Relaxed point defects in RbCu3S2 (P-3m1)

Each is one defect in a periodic cell, named by the atoms that it adds and removes. Nearby atoms may have rearranged, and its site needn't be the most stable one. Unless it was free, the lattice is the bulk crystal's, which may come from another functional.

Ni in place of one Cu atom (Cu23NiRb8S16, charge +1, atomic moments summing to 1.9 μB), relaxed in r2SCAN:
48
Lattice="-5.2358 -9.0687 0 -10.4716 0 0 0 0 -12.6112" pbc="T T T"
Cu -14.418 -6.86 -12.568
Cu -11.791 -6.857 -12.554
Cu -6.558 -6.8 -12.6
Cu -3.931 -2.271 -12.6
Cu -2.622 -0.001 -12.608
S -10.47 -6.036 -11.063
S -5.246 -6.032 -11.063
S -7.865 -1.507 -11.091
S -2.616 -1.512 -11.064
Rb -10.45 -9.067 -9.425
Rb -5.262 -9.056 -9.427
Rb -7.854 -4.542 -9.411
Rb -2.625 -4.522 -9.426
S -13.083 -7.559 -7.854
S -7.862 -7.556 -7.851
S -10.474 -3.024 -7.854
S -5.242 -3.016 -7.847
Cu -11.782 -6.803 -6.3
Cu -9.164 -6.801 -6.302
Cu -6.546 -6.803 -6.312
Cu -3.927 -6.802 -6.318
Cu -10.472 -4.534 -6.306
Cu -5.237 -4.535 -6.311
Cu -9.164 -2.265 -6.312
Cu -6.547 -2.265 -6.299
Cu -3.929 -2.266 -6.3
Cu -1.31 -2.266 -6.311
Cu -7.855 0 -6.309
Cu -2.619 0 -6.308
S -10.472 -6.043 -4.758
S -5.232 -6.05 -4.77
S -7.86 -1.507 -4.761
S -2.613 -1.511 -4.764
Rb -7.851 -4.544 -3.184
Rb -2.623 -4.524 -3.204
Rb -5.214 -0.008 -3.186
Rb -0.029 -0.001 -3.189
S -13.092 -7.562 -1.52
S -7.861 -7.557 -1.539
S -10.486 -3.03 -1.549
S -5.231 -3.025 -1.547
Cu -9.167 -6.797 -0.001
Cu -10.478 -4.537 -0.005
Cu -5.24 -4.536 -0.008
Cu -1.32 -2.273 -0.001
Cu -9.177 -2.217 -0.042
Cu -6.548 -2.213 -0.049
Ni -7.872 -0.001 0

Ni in place of one Cu atom (Cu53NiRb18S36, charge -1), relaxed in r2SCAN:
108
Lattice="7.8537 -4.5344 -12.6112 0 9.0687 -12.6112 7.8537 4.5344 12.6112" pbc="T T T"
Rb 7.915 4.527 -22.175
S 7.85 1.518 -20.458
S 5.25 6.04 -20.468
S 10.47 6.057 -20.436
Cu 7.852 0.004 -18.914
Cu 6.542 2.27 -18.914
Cu 9.16 2.273 -18.915
Cu 5.238 4.535 -18.919
Cu 10.469 4.54 -18.902
Rb 7.839 4.535 -15.738
S 5.268 6.028 -14.178
S 10.469 6.034 -14.163
S 7.854 1.514 -14.147
Cu 1.301 6.871 -12.684
Cu 3.927 6.87 -12.679
Cu 6.538 -2.258 -12.592
Cu 7.862 -0.006 -12.604
Cu 3.924 2.282 -12.613
Cu 6.541 2.275 -12.604
Cu 9.16 2.264 -12.595
Cu 11.779 2.263 -12.595
Cu 10.469 4.53 -12.607
Cu 5.216 4.556 -12.601
Cu 6.543 6.807 -12.615
Cu 9.16 6.797 -12.618
Cu 11.778 6.797 -12.619
Cu 14.394 6.805 -12.619
Cu 9.152 -2.322 -12.519
S 5.227 3.033 -11.061
S 10.468 3.029 -11.052
S 2.61 7.556 -11.103
S 7.863 7.554 -11.066
S 13.076 7.553 -11.068
S 7.807 -1.474 -11.026
Rb 5.167 9.06 -9.564
Rb 5.242 0.01 -9.472
Rb 10.47 -0.03 -9.49
Rb 7.838 4.541 -9.475
Rb 13.103 4.542 -9.477
Rb 2.614 4.61 -9.521
Rb 10.472 9.075 -9.473
S 10.471 6.046 -7.85
S 7.838 10.575 -7.856
S 2.617 1.524 -7.849
S 7.856 1.516 -7.844
S 13.085 1.516 -7.844
S 5.237 6.05 -7.845
Cu 6.543 -2.264 -6.303
Cu 9.159 -2.258 -6.283
Cu 11.781 -2.258 -6.283
Cu 7.847 0.007 -6.296
Cu 13.093 0.007 -6.296
Cu 1.307 2.27 -6.299
Cu 3.925 2.27 -6.299
Cu 6.543 2.272 -6.301
Cu 9.161 2.271 -6.298
Cu 11.779 2.272 -6.298
Cu 14.396 2.272 -6.301
Cu 5.234 4.538 -6.301
Cu 10.47 4.538 -6.302
Cu 3.925 6.807 -6.304
Cu 6.543 6.804 -6.302
Cu 9.161 6.804 -6.306
Cu 11.778 6.805 -6.306
Cu 7.847 9.069 -6.308
S 5.235 3.025 -4.757
S 10.469 3.03 -4.754
S 2.615 7.553 -4.754
S 7.855 7.56 -4.76
S 13.083 7.56 -4.76
S 7.835 -1.499 -4.748
Rb 10.471 0.001 -3.131
Rb 2.616 4.466 -3.077
Rb 7.838 4.536 -3.127
Rb 13.101 4.534 -3.129
Rb 5.246 9.067 -3.128
Rb 10.468 9.104 -3.113
Rb 5.164 0.021 -3.035
S 7.818 10.56 -1.572
S 2.614 1.523 -1.483
S 7.863 1.522 -1.534
S 13.079 1.524 -1.534
S 5.23 6.045 -1.535
S 10.472 6.05 -1.548
Ni 2.611 0.008 0.015
Cu 7.859 0.005 0.007
Cu 13.08 0.005 0.006
Cu 6.545 2.274 0.016
Cu 9.16 2.282 0.018
Cu 11.778 2.281 0.017
Cu 5.221 4.526 0.008
Cu 10.469 4.548 0.008
Cu 6.543 6.807 0.006
Cu 9.16 6.815 -0.005
Cu 7.867 9.088 0.004
Cu 3.93 2.213 0.089
S 7.856 7.569 1.546
S 10.469 3.043 1.562
S 5.273 3.055 1.584
Rb 7.843 4.546 3.135
Cu 6.543 2.271 6.309
Cu 9.159 2.264 6.289
Cu 11.781 2.265 6.289
Cu 10.47 4.535 6.298
S 10.47 3.018 7.832
S 5.249 3.035 7.863
S 7.849 7.56 7.853
Rb 7.918 4.554 9.573

Ni in place of one Cu atom (Cu53NiRb18S36, atomic moments summing to 1 μB), relaxed in r2SCAN:
108
Lattice="7.8537 -4.5344 -12.6112 0 9.0687 -12.6112 7.8537 4.5344 12.6112" pbc="T T T"
Rb 7.855 4.528 -22.076
S 7.852 1.515 -20.465
S 5.237 6.045 -20.465
S 10.47 6.044 -20.457
Cu 9.16 2.267 -18.919
Cu 10.47 4.532 -18.912
Cu 9.16 6.8 -18.912
Cu 11.779 6.801 -18.912
Rb 7.86 4.528 -15.772
S 7.853 1.501 -14.15
S 5.245 6.041 -14.169
S 10.47 6.035 -14.156
Cu 3.924 6.85 -12.658
Cu 7.856 -0.011 -12.609
Cu 6.54 2.267 -12.612
Cu 9.159 2.26 -12.604
Cu 11.776 2.254 -12.597
Cu 5.224 4.545 -12.615
Cu 10.471 4.526 -12.608
Cu 6.546 6.8 -12.618
Cu 9.161 6.793 -12.611
Cu 11.778 6.796 -12.614
Cu 14.391 6.806 -12.63
Cu 7.854 9.065 -12.606
S 7.835 -1.507 -11.055
S 5.228 3.033 -11.073
S 10.464 3.019 -11.059
S 7.851 7.548 -11.067
S 2.615 7.555 -11.084
S 13.089 7.556 -11.074
Rb 5.224 0.005 -9.451
Rb 10.475 -0.005 -9.453
Rb 2.606 4.545 -9.464
Rb 7.854 4.534 -9.453
Rb 13.09 4.537 -9.462
Rb 5.227 9.065 -9.462
Rb 10.471 9.069 -9.46
S 2.616 1.517 -7.852
S 10.471 6.045 -7.851
S 7.85 10.58 -7.852
S 7.851 1.509 -7.85
S 13.087 1.511 -7.849
S 5.234 6.041 -7.85
Cu 6.543 -2.268 -6.306
Cu 7.851 -0.002 -6.304
Cu 13.088 0 -6.303
Cu 3.924 2.267 -6.304
Cu 6.542 2.264 -6.303
Cu 9.16 2.266 -6.305
Cu 11.778 2.267 -6.304
Cu 14.395 2.268 -6.305
Cu 5.233 4.532 -6.302
Cu 10.469 4.534 -6.306
Cu 15.704 4.537 -6.309
Cu 3.924 6.798 -6.306
Cu 6.542 6.8 -6.306
Cu 9.16 6.801 -6.307
Cu 11.778 6.802 -6.306
Cu 14.396 6.804 -6.308
Cu 7.851 9.068 -6.307
Cu 13.087 9.069 -6.308
S 7.848 -1.512 -4.758
S 5.232 3.019 -4.758
S 10.467 3.023 -4.76
S 2.615 7.551 -4.759
S 7.851 7.556 -4.762
S 13.087 7.559 -4.762
Rb 10.467 -0.001 -3.151
Rb 13.083 4.533 -3.159
Rb 10.459 9.073 -3.158
Rb 5.227 0.007 -3.146
Rb 2.625 4.523 -3.149
Rb 7.846 4.532 -3.148
Rb 5.237 9.055 -3.148
S 10.47 6.048 -1.552
S 7.836 10.579 -1.571
S 2.612 1.512 -1.529
S 7.845 1.511 -1.536
S 13.083 1.518 -1.545
S 5.228 6.025 -1.53
Cu 9.154 11.381 -0.051
Ni 2.611 -0.001 -0.001
Cu 13.079 0.002 -0.004
Cu 1.301 2.218 0.045
Cu 6.541 2.26 0.019
Cu 9.154 2.272 0.005
Cu 11.771 2.273 -0.001
Cu 14.387 2.267 0.007
Cu 5.227 4.518 0.019
Cu 10.463 4.541 -0.004
Cu 6.54 6.799 0.001
Cu 9.158 6.813 -0.014
Cu 11.775 6.808 -0.007
Cu 7.853 9.081 -0.018
Cu 3.924 2.22 0.052
S 10.465 3.033 1.544
S 7.853 7.575 1.531
S 5.242 3.02 1.571
Rb 7.846 4.545 3.147
Cu 6.543 2.267 6.306
Cu 9.161 2.267 6.302
Cu 11.779 2.268 6.301
Cu 10.469 4.536 6.301
Cu 9.16 6.804 6.305
S 10.47 3.025 7.845
S 7.85 7.562 7.85
S 5.235 3.023 7.853
Rb 7.854 4.534 9.462
